Relaxed structures from a DFT study of interstitial H in amorphous In-Zn oxide (In:Zn = 1:2)

They can include metastable forms and reference structures, such as a clean host or a free molecule. Learned potentials proposed many of the starting structures, and made any amorphous part.

A periodic cell (HIn24O84Zn48, charge +1), relaxed in r2SCAN:
157
Lattice="12.4378 0 0 0 12.4378 0 0 0 12.4378" pbc="T T T"
O 12.358 1.993 0.103
Zn 5.242 7.21 0.108
In 12.37 12.253 0.073
O 2.095 0.248 0.22
In 11.383 8.443 0.208
O 7.109 0.379 0.316
O 10.167 12.169 0.337
In 2.146 2.488 0.367
O 7.581 9.967 0.924
O 4.449 10.743 0.913
Zn 8.541 1.538 0.969
Zn 10.347 5.49 1.104
Zn 6.284 11.379 1.346
O 8.555 4.735 1.453
O 9.822 7.47 1.516
Zn 5.845 3.27 1.61
O 3.781 3.187 1.696
O 1.672 6.077 1.667
Zn 2.879 11.728 1.671
Zn 1.722 8.08 1.778
Zn 11.72 2.487 1.877
O 4.512 7.533 1.941
In 3.712 5.446 2.032
O 12.264 8.521 2.086
Zn 7.335 5.92 2.238
O 12.263 11.985 2.244
Zn 4.015 9.372 2.301
Zn 10.248 12.114 2.325
O 10.044 1.658 2.392
O 7.421 2.427 2.435
O 11.246 4.375 2.355
O 2.163 9.983 2.446
O 1.18 2.603 2.537
O 5.701 4.995 2.541
In 8.534 9.005 2.499
Zn 0.292 10.233 2.978
In 9.155 3.537 3.129
O 7.224 7.55 3.181
Zn 11.049 7.455 3.184
O 6.073 12.081 3.161
O 3.046 0.392 3.322
Zn 1.039 0.687 3.263
In 0.732 4.882 3.267
O 9.168 10.874 3.332
In 3.223 2.604 3.676
Zn 6.476 1.493 3.814
Zn 5.412 7.76 3.793
O 2.8 4.752 3.871
O 4.732 9.599 4.102
O 9.603 8.091 4.246
Zn 4.495 11.7 4.154
O 12.168 6.452 4.332
O 5.217 2.821 4.449
O 8.08 4.962 4.424
Zn 7.328 11.318 4.425
Zn 6.021 4.644 4.497
O 11.899 9.772 4.693
O 2.443 7.704 4.832
Zn 8.188 6.96 4.937
O 9.967 2.809 4.983
O 0.484 0.72 5.08
Zn 9.425 1.001 5.079
O 5.206 6.397 5.13
Zn 0.593 8.187 5.082
O 7.56 0.685 5.217
O 0.372 4.01 5.244
Zn 11.847 2.292 5.336
Zn 3.262 6.01 5.348
In 9.814 9.919 5.25
O 7.636 9.781 5.435
In 3.318 9.444 5.64
O 2.872 2.122 5.781
Zn 12.247 11.466 5.783
O 10.256 11.96 5.891
Zn 2.421 0.2 6.005
O 1.657 10.687 5.966
O 4.208 11.522 6.038
Zn 8.448 3.947 6.083
In 11.81 5.581 6.288
Zn 4.693 2.925 6.377
O 6.399 4.285 6.693
O 7.767 7.184 6.826
O 0.029 7.513 6.847
In 1.699 3.503 6.886
O 3.45 4.724 6.86
Zn 6.029 6.239 6.9
O 9.995 4.906 7.089
Zn 7.297 0.896 7.154
O 12.133 2.376 7.312
O 9.771 9.567 7.379
O 8.443 2.564 7.513
In 7.432 9.442 7.456
O 5.467 1.548 7.572
O 2.774 8.647 7.566
O 12.12 11.563 7.872
O 0.746 5.142 7.975
Zn 11.268 8.484 7.953
O 7.807 11.646 7.975
In 9.93 11.732 8.029
Zn 8.877 6.202 8.143
In 1.592 10.393 8.1
In 4.673 12.018 8.051
O 2.436 12.342 8.076
In 10.386 3.087 8.216
Zn 1.431 7.057 8.151
O 5.418 9.996 8.397
In 0.513 0.943 8.62
In 6.659 3.389 8.616
O 5.273 6.758 8.62
Zn 3.818 5.373 8.686
O 1.891 2.593 8.878
O 10.268 7.188 9.076
O 10.404 1.159 9.203
In 4.038 8.413 9.199
O 0.267 9.147 9.175
O 7.589 8.497 9.401
O 4.733 3.841 9.46
O 7.793 5.034 9.51
Zn 3.617 2.151 9.589
H 7.502 11.578 9.552
Zn 0.897 4.113 9.704
O 2.625 6.694 9.668
Zn 9.465 8.864 9.748
O 7.111 1.807 9.898
O 11.325 4.024 9.913
Zn 6.752 6.733 9.908
O 9.943 10.796 9.949
O 4.363 0.257 10.044
Zn 11.849 10.778 10.08
O 2.769 10.098 10.188
Zn 8.886 1.458 10.289
Zn 6.319 9.769 10.254
Zn 11.123 6.006 10.357
O 0.627 12.343 10.421
O 7.217 11.405 10.512
Zn 2.618 12.07 10.774
Zn 1.201 8.914 10.907
O 5.087 8.563 11.088
In 5.796 1.23 11.385
Zn 11.141 2.895 11.439
Zn 4.633 4.104 11.444
O 12.431 7.057 11.417
O 1.533 4.168 11.52
O 3.86 2.279 11.559
In 8.058 4.436 11.696
O 9.772 5.742 11.729
O 9.565 8.9 11.711
O 9.263 2.622 11.841
In 1.968 6.189 11.817
O 6.967 6.471 11.912
O 12.37 10.157 11.936
In 8.789 10.942 11.878
Zn 3.696 9.659 11.954
O 6.319 3.356 12.152
Zn 8.61 7.352 12.235
O 4.012 5.674 12.31
O 2.362 8.26 12.347

A periodic cell (HIn24O84Zn48, charge +1), relaxed in HSE06:
157
Lattice="12.4378 0 0 0 12.4378 0 0 0 12.4378" pbc="T T T"
O 12.353 1.991 0.08
Zn 5.237 7.206 0.103
In 12.38 12.253 0.073
O 2.092 0.26 0.223
In 11.4 8.436 0.199
O 7.013 0.448 0.333
O 10.191 12.138 0.32
In 2.138 2.495 0.361
O 7.632 10.001 0.936
O 4.453 10.73 0.921
Zn 8.477 1.576 0.957
Zn 10.332 5.495 1.128
Zn 6.291 11.392 1.336
O 8.552 4.725 1.464
O 9.829 7.479 1.52
Zn 5.838 3.284 1.61
O 3.764 3.19 1.692
O 1.669 6.07 1.67
Zn 2.888 11.727 1.664
Zn 11.712 2.506 1.844
Zn 1.718 8.076 1.765
O 4.501 7.531 1.941
In 3.701 5.444 2.026
O 12.261 8.521 2.072
O 12.264 11.988 2.236
O 10.021 1.676 2.33
Zn 7.341 5.896 2.288
Zn 4.014 9.373 2.315
Zn 10.243 12.131 2.305
O 11.252 4.379 2.364
O 2.162 9.977 2.434
O 7.404 2.445 2.463
O 1.171 2.601 2.529
O 5.682 5.003 2.545
In 8.546 9.012 2.506
Zn 0.292 10.233 2.966
In 9.157 3.518 3.129
Zn 11.062 7.481 3.201
O 7.234 7.562 3.176
O 6.079 12.066 3.175
O 3.046 0.395 3.319
Zn 1.037 0.694 3.256
In 0.726 4.887 3.272
O 9.179 10.877 3.339
In 3.215 2.608 3.667
Zn 6.471 1.482 3.826
Zn 5.414 7.751 3.782
O 2.788 4.75 3.856
O 4.721 9.585 4.118
O 9.6 8.11 4.241
Zn 4.494 11.691 4.155
O 12.163 6.444 4.342
O 5.199 2.815 4.444
O 8.085 4.955 4.414
Zn 7.353 11.328 4.429
Zn 6.015 4.633 4.499
O 11.896 9.766 4.684
Zn 8.194 6.971 4.936
O 2.445 7.705 4.861
O 9.974 2.783 4.966
O 0.483 0.708 5.074
O 5.215 6.392 5.127
Zn 0.594 8.183 5.103
Zn 9.397 1 5.155
O 7.539 0.686 5.251
Zn 11.862 2.292 5.347
O 0.38 4.012 5.255
Zn 3.273 6.003 5.333
In 9.819 9.924 5.255
O 7.652 9.798 5.461
In 3.314 9.443 5.645
O 2.853 2.129 5.766
Zn 12.245 11.46 5.784
O 10.256 11.952 5.914
Zn 2.412 0.196 5.987
O 1.646 10.662 5.971
O 4.186 11.517 6.039
Zn 8.46 3.949 6.083
In 11.826 5.57 6.298
Zn 4.685 2.905 6.369
O 6.407 4.281 6.697
O 7.781 7.176 6.823
In 1.707 3.507 6.887
O 3.445 4.723 6.856
Zn 6.044 6.243 6.893
O 0.033 7.492 6.856
O 10.019 4.889 7.085
Zn 7.28 0.896 7.197
O 12.13 2.36 7.325
O 9.789 9.562 7.374
O 8.446 2.572 7.524
In 7.45 9.472 7.466
O 5.439 1.53 7.57
O 2.798 8.669 7.576
O 12.129 11.564 7.882
O 0.756 5.131 7.975
Zn 11.28 8.476 7.957
O 7.837 11.65 8.004
In 9.948 11.717 8.043
In 4.643 12.018 8.049
Zn 8.895 6.192 8.131
In 1.595 10.388 8.089
O 2.427 12.328 8.065
In 10.39 3.069 8.217
Zn 1.436 7.057 8.162
O 5.424 10.026 8.404
In 0.534 0.932 8.608
In 6.658 3.42 8.615
O 5.274 6.778 8.607
Zn 3.827 5.39 8.672
O 1.893 2.583 8.861
O 10.279 7.176 9.074
O 10.364 1.155 9.21
In 4.049 8.425 9.2
O 0.288 9.147 9.166
O 7.588 8.517 9.384
O 4.736 3.859 9.454
O 7.787 5.047 9.51
Zn 3.628 2.17 9.569
H 7.558 11.57 9.589
Zn 0.888 4.085 9.705
O 2.636 6.711 9.668
Zn 9.464 8.843 9.739
O 7.054 1.824 9.878
O 11.321 4.002 9.908
Zn 6.751 6.752 9.901
O 9.974 10.762 9.941
O 4.351 0.27 10.036
Zn 11.876 10.778 10.075
Zn 6.325 9.797 10.242
O 2.777 10.107 10.2
Zn 8.823 1.448 10.265
Zn 11.111 5.989 10.369
O 0.625 12.359 10.419
O 7.285 11.399 10.545
Zn 2.614 12.078 10.773
Zn 1.217 8.921 10.904
O 5.098 8.574 11.075
In 5.757 1.271 11.378
Zn 11.096 2.836 11.408
Zn 4.619 4.115 11.437
O 12.429 7.042 11.426
O 3.842 2.292 11.549
O 1.549 4.173 11.514
In 8.046 4.45 11.697
O 9.767 5.718 11.74
O 9.588 8.867 11.703
O 9.217 2.619 11.809
In 1.965 6.186 11.816
O 6.97 6.486 11.902
O 12.378 10.154 11.934
In 8.856 10.89 11.869
Zn 3.704 9.645 11.957
O 6.309 3.389 12.152
O 4 5.68 12.315
Zn 8.626 7.332 12.253
O 2.365 8.245 12.339

A periodic cell (In24O84Zn48), relaxed in r2SCAN:
156
Lattice="12.4378 0 0 0 12.4378 0 0 0 12.4378" pbc="T T T"
O 12.404 2.006 0.098
In 2.245 2.325 0.103
Zn 4.386 7.607 0.074
O 2.062 0.19 0.238
In 11.533 8.29 0.23
In 12.394 12.223 0.171
O 10.297 12.087 0.443
O 6.506 0.896 0.696
O 4.58 10.748 0.878
Zn 8.394 1.57 1.024
O 7.665 10.059 1.034
Zn 10.31 5.453 1.169
Zn 5.856 2.936 1.434
O 8.492 4.704 1.426
Zn 6.377 11.512 1.38
O 3.733 3.006 1.487
O 9.898 7.461 1.547
O 1.634 5.906 1.645
Zn 2.927 11.672 1.62
Zn 7.056 5.985 1.719
Zn 1.863 7.956 1.847
Zn 11.751 2.491 1.878
In 3.678 5.287 1.957
O 4.238 7.499 2.055
O 12.388 8.422 2.13
O 10.023 1.69 2.25
O 5.666 4.813 2.311
Zn 4.088 9.45 2.309
O 11.213 4.359 2.421
O 2.212 9.969 2.398
O 12.287 11.948 2.351
Zn 10.263 12.171 2.442
O 7.415 2.447 2.605
In 8.514 8.965 2.585
O 1.122 2.581 2.71
O 7.168 7.433 3.033
Zn 0.36 10.169 2.987
In 9.152 3.537 3.13
Zn 11.109 7.436 3.237
O 6.16 12.06 3.25
O 3.058 0.36 3.275
Zn 1.043 0.657 3.342
In 0.729 4.808 3.305
O 9.234 10.844 3.395
In 3.213 2.539 3.606
O 2.842 4.686 3.85
Zn 5.387 7.724 3.777
Zn 6.494 1.467 3.959
O 4.772 9.579 4.138
Zn 4.507 11.677 4.095
Zn 6.063 4.602 4.241
O 9.598 8.013 4.263
O 5.18 2.829 4.433
O 12.259 6.451 4.386
O 8.05 4.9 4.47
Zn 7.387 11.333 4.545
O 11.963 9.74 4.739
Zn 8.142 6.854 4.844
O 9.953 2.735 4.936
O 2.572 7.735 4.974
O 5.288 6.291 5.08
O 0.497 0.675 5.179
Zn 0.71 8.173 5.186
O 0.314 3.98 5.273
Zn 3.317 5.976 5.311
O 7.682 9.672 5.344
In 9.864 9.87 5.27
Zn 11.788 2.232 5.356
O 7.347 0.624 5.505
Zn 9.196 1.125 5.607
O 2.852 2.125 5.754
Zn 12.263 11.415 5.835
In 3.518 9.451 5.859
Zn 2.417 0.212 6.013
O 4.177 11.668 5.963
O 10.19 11.955 5.981
Zn 8.429 3.914 6.086
O 1.742 10.679 6.089
In 11.779 5.57 6.321
Zn 4.675 2.953 6.351
In 1.661 3.492 6.843
O 6.375 4.19 6.784
O 7.746 7.112 6.816
O 3.443 4.717 6.864
Zn 6.012 6.143 6.912
O 0.002 7.496 6.904
O 9.966 4.863 7.096
O 8.502 2.39 7.338
O 11.994 2.375 7.333
In 7.321 9.243 7.314
O 9.786 9.488 7.388
Zn 7.112 0.891 7.514
O 2.65 8.578 7.681
O 5.169 9.681 7.675
O 5.105 1.527 7.768
O 12.138 11.505 7.894
O 0.721 5.117 7.995
O 7.676 11.475 7.989
In 4.65 11.82 7.992
Zn 11.306 8.47 8.063
In 9.883 11.616 8.061
Zn 8.819 6.118 8.171
Zn 1.392 7.038 8.246
In 1.577 10.376 8.191
In 10.257 3.06 8.312
O 2.563 12.278 8.369
In 0.31 0.947 8.654
In 6.668 3.479 8.705
Zn 3.812 5.42 8.664
O 5.395 6.73 8.704
O 1.831 2.506 8.753
Zn 3.7 2.176 9.14
O 10.215 7.126 9.087
In 4.088 8.403 9.148
O 10.348 1.071 9.206
O 0.323 9.096 9.335
O 7.484 8.899 9.447
O 4.702 3.885 9.476
O 8.1 4.768 9.486
O 7.108 1.675 9.594
Zn 0.873 4.003 9.65
O 2.654 6.64 9.696
Zn 9.412 8.786 9.717
Zn 7.058 10.845 9.76
O 11.336 3.895 9.968
O 9.979 10.682 9.957
O 5.27 11.648 10.059
O 2.855 10.23 10.235
Zn 11.869 10.692 10.176
Zn 11.072 5.888 10.33
Zn 6.537 7.327 10.292
Zn 8.817 1.068 10.4
O 0.513 12.355 10.459
Zn 2.543 12.25 10.616
O 3.733 1.444 10.971
O 5.094 8.547 11.009
Zn 1.485 9.136 11.103
O 7.773 12.014 11.112
In 5.877 1.051 11.178
O 1.8 4.008 11.339
Zn 4.767 4.341 11.333
Zn 4.498 10.39 11.421
Zn 11.021 2.729 11.474
O 12.376 6.816 11.452
In 8.09 4.376 11.647
O 9.7 8.74 11.682
O 9.144 2.467 11.807
O 9.817 5.622 11.763
In 1.872 6.059 11.774
O 6.252 3.319 11.925
O 7.038 6.418 11.982
O 12.428 10.098 12.029
In 9.072 10.721 12.034
O 3.959 5.691 12.299
Zn 8.721 7.241 12.277
O 2.401 8.059 12.374

A periodic cell (In24O84Zn48), relaxed in HSE06:
156
Lattice="12.4378 0 0 0 12.4378 0 0 0 12.4378" pbc="T T T"
O 12.4 2.007 0.103
In 2.243 2.325 0.085
Zn 4.371 7.579 0.055
O 2.057 0.207 0.24
In 11.534 8.301 0.222
In 12.402 12.226 0.17
O 10.321 12.064 0.433
O 6.506 0.892 0.678
O 4.583 10.741 0.877
Zn 8.377 1.604 1.01
O 7.694 10.081 1.044
Zn 10.287 5.468 1.196
Zn 5.845 2.957 1.435
O 8.482 4.707 1.444
Zn 6.373 11.516 1.39
O 3.698 3.006 1.487
O 9.903 7.475 1.548
Zn 2.935 11.676 1.61
O 1.622 5.895 1.651
Zn 7.034 5.994 1.711
Zn 1.849 7.947 1.828
Zn 11.742 2.499 1.876
In 3.655 5.283 1.952
O 4.233 7.492 2.044
O 12.381 8.423 2.115
O 10.005 1.691 2.237
O 5.64 4.824 2.308
Zn 4.073 9.437 2.301
O 12.293 11.949 2.342
O 11.206 4.359 2.43
O 2.209 9.97 2.381
Zn 10.268 12.169 2.425
O 7.403 2.459 2.602
In 8.519 8.972 2.582
O 1.092 2.585 2.762
O 7.171 7.448 3.027
Zn 0.359 10.166 2.976
In 9.147 3.527 3.135
O 3.063 0.365 3.271
Zn 1.049 0.651 3.341
In 0.716 4.806 3.315
Zn 11.115 7.461 3.251
O 6.157 12.056 3.263
O 9.237 10.842 3.4
In 3.197 2.543 3.608
O 2.829 4.683 3.839
Zn 5.382 7.718 3.765
Zn 6.489 1.468 3.953
O 4.745 9.566 4.139
Zn 4.505 11.665 4.103
Zn 6.064 4.596 4.226
O 9.587 8.03 4.254
O 5.166 2.827 4.424
O 12.24 6.438 4.396
O 8.054 4.887 4.476
Zn 7.414 11.356 4.549
O 11.954 9.728 4.73
Zn 8.142 6.852 4.832
O 9.969 2.723 4.93
O 2.564 7.726 5
O 5.294 6.284 5.071
O 0.507 0.654 5.18
Zn 0.7 8.162 5.202
Zn 11.82 2.236 5.348
O 0.33 3.99 5.294
Zn 3.326 5.965 5.3
In 9.859 9.87 5.273
O 7.69 9.698 5.369
O 7.363 0.651 5.501
Zn 9.212 1.121 5.615
O 2.85 2.125 5.75
In 3.492 9.447 5.847
Zn 12.259 11.403 5.84
Zn 2.412 0.204 6.005
O 4.153 11.637 5.97
O 10.195 11.947 5.992
Zn 8.445 3.914 6.097
O 1.725 10.65 6.096
Zn 4.685 2.938 6.348
In 11.794 5.559 6.336
In 1.681 3.493 6.845
O 6.381 4.174 6.803
O 7.75 7.115 6.809
O 3.447 4.712 6.862
Zn 6.027 6.132 6.9
O 0.005 7.476 6.918
O 9.988 4.856 7.117
O 12.024 2.346 7.332
In 7.326 9.245 7.317
O 8.518 2.409 7.365
O 9.803 9.491 7.382
Zn 7.115 0.91 7.515
O 2.674 8.594 7.689
O 5.192 9.697 7.699
O 5.1 1.486 7.76
O 12.146 11.501 7.903
O 0.736 5.104 7.99
O 7.699 11.496 7.985
In 4.634 11.805 7.994
Zn 11.312 8.466 8.066
In 9.893 11.608 8.064
Zn 8.832 6.127 8.173
Zn 1.404 7.038 8.25
In 1.581 10.368 8.188
In 10.303 3.029 8.286
O 2.553 12.262 8.361
In 0.346 0.925 8.641
O 1.842 2.496 8.744
In 6.676 3.516 8.73
Zn 3.818 5.419 8.662
O 5.389 6.733 8.685
Zn 3.715 2.17 9.137
O 10.218 7.137 9.098
In 4.11 8.4 9.134
O 10.343 1.065 9.196
O 0.336 9.104 9.33
O 7.486 8.896 9.436
O 4.703 3.882 9.476
O 7.999 4.88 9.529
O 7.086 1.71 9.605
Zn 0.868 3.982 9.64
O 2.657 6.638 9.694
Zn 9.405 8.793 9.726
Zn 7.062 10.858 9.736
O 11.327 3.888 9.952
O 9.989 10.678 9.951
O 5.273 11.653 10.059
O 2.863 10.247 10.248
Zn 11.878 10.698 10.175
Zn 11.058 5.887 10.345
Zn 6.541 7.304 10.28
Zn 8.805 1.087 10.381
O 0.513 12.371 10.46
Zn 2.54 12.249 10.621
O 3.741 1.444 10.972
O 5.086 8.527 10.993
Zn 1.5 9.146 11.102
O 7.786 12.015 11.094
In 5.877 1.042 11.173
O 1.78 4.003 11.341
Zn 4.759 4.323 11.335
Zn 4.516 10.373 11.415
Zn 11.018 2.721 11.462
O 12.366 6.808 11.473
In 8.081 4.397 11.664
O 9.705 8.758 11.691
O 9.136 2.488 11.79
O 9.809 5.614 11.777
In 1.858 6.05 11.772
O 6.258 3.339 11.942
O 7.041 6.447 12.011
O 0.001 10.098 12.024
In 9.074 10.734 12.025
O 3.934 5.667 12.299
Zn 8.737 7.249 12.281
O 2.392 8.037 12.362

A periodic cell (HIn24O84Zn48, charge +1), relaxed in r2SCAN:
157
Lattice="12.4378 0 0 0 12.4378 0 0 0 12.4378" pbc="T T T"
Zn 4.288 7.644 0.082
O 12.396 2.028 0.171
In 11.527 8.309 0.248
In 12.413 12.274 0.243
O 2.108 0.231 0.302
O 10.203 12.225 0.562
O 5.506 0.815 0.792
O 4.558 10.689 0.837
Zn 8.95 1.434 1.004
O 7.689 10.081 1.058
Zn 10.295 5.441 1.179
Zn 3.756 0.076 1.321
Zn 6.387 11.5 1.304
Zn 5.844 2.835 1.42
O 3.619 3.046 1.44
O 8.483 4.684 1.467
H 1.952 10.305 1.455
O 1.605 5.821 1.634
O 9.87 7.461 1.557
Zn 7.02 5.959 1.713
In 3.668 5.245 1.91
Zn 1.844 7.793 1.939
Zn 11.849 2.514 1.986
O 4.112 7.522 2.062
O 12.367 8.355 2.163
O 7.581 2.162 2.283
O 5.659 4.725 2.296
Zn 4.03 9.54 2.275
O 2.101 9.935 2.339
O 11.194 4.36 2.449
O 12.32 11.892 2.384
O 10.232 1.635 2.525
In 8.501 8.928 2.595
Zn 10.34 12.097 2.614
O 1.137 2.564 2.873
O 7.121 7.419 3.026
Zn 0.206 10.091 3.032
In 9.132 3.487 3.118
O 3.186 0.424 3.2
Zn 11.039 7.361 3.241
O 6.218 11.971 3.21
Zn 1.186 0.553 3.316
In 0.726 4.805 3.342
O 9.245 10.772 3.455
In 3.22 2.585 3.6
Zn 5.333 7.765 3.719
Zn 6.615 1.39 3.77
O 2.872 4.726 3.867
O 4.707 9.619 4.095
Zn 4.548 11.707 4.1
O 5.277 2.715 4.285
Zn 5.977 4.603 4.267
O 9.541 7.952 4.299
O 12.215 6.433 4.401
O 7.979 4.828 4.464
Zn 7.407 11.291 4.559
O 2.481 7.878 4.763
O 11.898 9.727 4.784
Zn 8.051 6.816 4.858
O 9.938 2.752 5.001
O 5.256 6.333 5.041
O 0.581 0.667 5.165
Zn 3.268 6.158 5.205
Zn 0.638 8.168 5.199
O 0.306 3.996 5.304
O 7.415 0.649 5.435
Zn 9.289 1.032 5.42
Zn 11.852 2.232 5.355
O 7.66 9.669 5.44
In 9.829 9.777 5.361
O 2.946 2.248 5.788
In 3.448 9.494 5.813
Zn 12.246 11.437 5.843
O 4.132 11.708 5.949
Zn 8.479 3.882 6.045
O 10.201 11.902 5.97
Zn 2.401 0.273 6.087
O 1.689 10.681 6.084
Zn 4.871 2.62 6.218
In 11.69 5.571 6.328
In 1.744 3.672 6.809
O 6.061 4.159 6.763
O 7.674 7.086 6.833
Zn 5.917 6.141 6.903
O 0.006 7.477 6.912
O 3.011 5.393 6.985
O 9.898 4.866 7.122
O 11.919 2.293 7.327
O 8.327 2.543 7.432
In 7.262 9.228 7.397
Zn 7.166 0.888 7.477
O 9.809 9.485 7.494
O 2.626 8.574 7.62
O 5.127 9.69 7.68
O 5.139 1.422 7.757
O 12.114 11.536 7.925
O 0.521 5.07 8.01
Zn 1.59 6.796 7.973
In 4.623 11.778 8.004
O 7.669 11.51 8.051
In 9.882 11.638 8.079
Zn 8.764 6.129 8.21
Zn 11.36 8.404 8.153
In 1.525 10.347 8.176
In 10.225 3.019 8.293
O 2.498 12.304 8.284
In 0.424 0.956 8.595
O 1.856 2.588 8.649
In 6.666 3.503 8.663
O 5.405 6.775 8.721
Zn 3.872 5.457 8.76
Zn 3.7 2.186 9.058
O 10.16 7.14 9.124
In 4.032 8.396 9.133
O 10.192 1.066 9.194
O 0.246 9.208 9.416
O 4.689 3.88 9.481
O 7.957 4.868 9.547
O 7.456 8.973 9.526
Zn 0.794 3.998 9.603
O 7.022 1.71 9.655
O 2.62 6.689 9.702
Zn 9.403 8.846 9.723
Zn 7.08 10.958 9.855
O 11.262 3.889 9.953
O 9.907 10.777 10.042
O 5.243 11.659 10.07
O 2.788 10.268 10.215
Zn 11.825 10.811 10.213
Zn 11.038 5.887 10.332
Zn 6.514 7.347 10.336
Zn 8.716 1.108 10.418
O 0.474 0.033 10.497
Zn 2.484 12.243 10.67
O 3.603 1.471 10.876
O 5.023 8.532 11.005
Zn 1.417 9.123 11.073
In 5.75 1.106 11.187
O 1.674 4.05 11.293
Zn 4.818 4.367 11.343
Zn 4.466 10.38 11.379
O 7.652 12.132 11.37
Zn 11.083 2.757 11.464
O 12.326 6.838 11.456
In 8.076 4.36 11.678
In 1.833 6.092 11.719
O 9.698 8.776 11.706
O 9.205 2.48 11.818
O 9.791 5.613 11.782
O 6.25 3.275 11.949
O 7.022 6.425 12.037
O 12.385 10.182 12.098
In 9.083 10.766 12.078
O 3.927 5.705 12.263
Zn 8.719 7.253 12.255
In 2.195 2.383 12.431
O 2.297 8.09 12.416

A periodic cell (HIn24O84Zn48, charge +1), relaxed in HSE06:
157
Lattice="12.4378 0 0 0 12.4378 0 0 0 12.4378" pbc="T T T"
Zn 4.272 7.615 0.063
O 12.393 2.028 0.17
In 11.526 8.32 0.239
In 12.416 12.279 0.241
O 2.102 0.255 0.3
O 10.211 12.22 0.55
O 5.511 0.82 0.784
O 4.553 10.694 0.84
Zn 8.957 1.454 0.997
O 7.714 10.101 1.07
Zn 10.277 5.452 1.2
Zn 3.754 0.088 1.32
Zn 6.374 11.49 1.324
Zn 5.864 2.844 1.418
O 3.582 3.044 1.44
H 1.934 10.287 1.447
O 8.476 4.681 1.478
O 1.596 5.808 1.645
O 9.87 7.469 1.559
Zn 7.009 5.96 1.708
In 3.648 5.232 1.901
Zn 1.822 7.777 1.913
Zn 11.85 2.526 1.98
O 4.113 7.514 2.048
O 12.352 8.356 2.148
O 7.588 2.167 2.295
O 5.638 4.73 2.284
Zn 4.01 9.523 2.26
O 2.087 9.918 2.324
O 12.324 11.89 2.374
O 10.229 1.639 2.513
O 11.191 4.362 2.456
In 8.508 8.934 2.591
Zn 10.342 12.095 2.595
O 1.116 2.568 2.914
O 7.125 7.433 3.016
Zn 0.199 10.088 3.026
In 9.137 3.482 3.119
O 3.185 0.432 3.202
O 6.208 11.968 3.229
Zn 1.181 0.556 3.319
Zn 11.04 7.38 3.255
In 0.719 4.803 3.354
O 9.246 10.772 3.458
In 3.21 2.588 3.6
Zn 5.33 7.761 3.704
Zn 6.611 1.389 3.773
O 2.864 4.721 3.857
O 4.673 9.607 4.089
Zn 4.536 11.696 4.106
Zn 5.982 4.598 4.25
O 5.266 2.715 4.276
O 9.53 7.971 4.292
O 12.194 6.417 4.412
O 7.985 4.816 4.467
Zn 7.426 11.306 4.565
Zn 8.054 6.817 4.849
O 2.464 7.865 4.78
O 11.884 9.716 4.774
O 9.953 2.741 4.992
O 5.263 6.328 5.029
O 0.591 0.653 5.174
Zn 3.278 6.15 5.195
Zn 0.619 8.158 5.211
O 0.329 4.003 5.325
O 7.428 0.666 5.434
Zn 9.299 1.028 5.432
Zn 11.882 2.239 5.369
In 9.824 9.781 5.365
O 7.669 9.691 5.467
O 2.95 2.256 5.785
In 3.404 9.492 5.786
Zn 12.238 11.429 5.852
Zn 8.527 3.88 6.041
O 4.102 11.664 5.955
O 10.205 11.896 5.983
Zn 2.399 0.27 6.089
O 1.658 10.652 6.094
Zn 4.878 2.615 6.215
In 11.715 5.558 6.346
In 1.776 3.683 6.809
O 6.044 4.152 6.79
O 7.682 7.088 6.831
Zn 5.934 6.134 6.89
O 0.018 7.458 6.927
O 3.022 5.398 6.983
O 9.927 4.862 7.132
O 11.914 2.27 7.341
O 8.33 2.564 7.45
In 7.27 9.228 7.404
Zn 7.166 0.9 7.482
O 9.829 9.489 7.49
O 2.659 8.6 7.623
O 5.133 1.386 7.742
O 5.166 9.709 7.727
O 12.118 11.537 7.942
O 0.548 5.059 8.006
Zn 1.611 6.796 7.972
In 4.609 11.764 8.007
O 7.695 11.528 8.053
In 9.888 11.633 8.086
Zn 8.783 6.129 8.209
Zn 11.368 8.401 8.153
In 1.53 10.344 8.178
In 10.234 3.002 8.293
O 2.493 12.291 8.268
In 0.445 0.945 8.582
O 1.865 2.576 8.628
In 6.673 3.523 8.674
O 5.41 6.78 8.71
Zn 3.885 5.464 8.757
Zn 3.713 2.184 9.056
O 10.165 7.149 9.135
In 4.058 8.397 9.117
O 10.163 1.063 9.188
O 0.259 9.216 9.41
O 4.69 3.882 9.478
O 7.465 8.974 9.52
Zn 0.79 3.971 9.589
O 7.937 4.891 9.559
O 6.99 1.732 9.665
O 2.631 6.698 9.698
Zn 9.405 8.855 9.732
Zn 7.073 10.969 9.833
O 11.26 3.882 9.943
O 9.918 10.776 10.046
O 5.238 11.669 10.072
O 2.788 10.293 10.228
Zn 11.836 10.82 10.206
Zn 11.029 5.886 10.346
Zn 6.515 7.352 10.334
Zn 8.69 1.119 10.408
O 0.47 0.056 10.494
Zn 2.474 12.254 10.678
O 3.605 1.48 10.877
O 5.011 8.526 10.995
Zn 1.43 9.138 11.072
In 5.743 1.098 11.188
O 1.66 4.049 11.288
Zn 4.811 4.348 11.345
Zn 4.472 10.374 11.377
O 7.654 12.127 11.356
Zn 11.075 2.745 11.451
O 12.32 6.835 11.475
In 8.074 4.371 11.682
In 1.824 6.087 11.701
O 9.702 8.793 11.72
O 9.197 2.489 11.808
O 9.787 5.601 11.792
O 6.26 3.289 11.955
O 7.032 6.44 12.041
O 12.394 10.188 12.096
In 9.082 10.779 12.07
O 3.903 5.682 12.26
Zn 8.737 7.252 12.259
In 2.185 2.39 12.419
O 2.288 8.069 12.402
